Relaxed surfaces of MgS (F-43m)

Miller indices refer to the conventional cell with roughly a = 5.7 Å. A slab's termination, or an adsorbate's site, needn't be the most stable one. Unless it was free, the lattice is the bulk crystal's, which may come from another functional.

A (110) slab (8 Mg and 8 S atoms), relaxed in r2SCAN:
16
Lattice="3.998 0 0 0 5.654 0 0 0 28.3129" pbc="T T F"
S 1.999 1.437 7.054
Mg 0 0.27 7.496
Mg 1.999 2.778 9.067
S 0 4.191 9.168
S 1.999 1.374 11.118
Mg 0 5.605 11.182
Mg 1.999 2.772 13.131
S 0 4.19 13.173
S 1.999 1.363 15.14
Mg 0 5.599 15.182
Mg 1.999 2.778 17.131
S 0 4.201 17.195
S 1.999 1.364 19.145
Mg 0 5.605 19.246
Mg 1.999 3.097 20.817
S 0 4.264 21.259
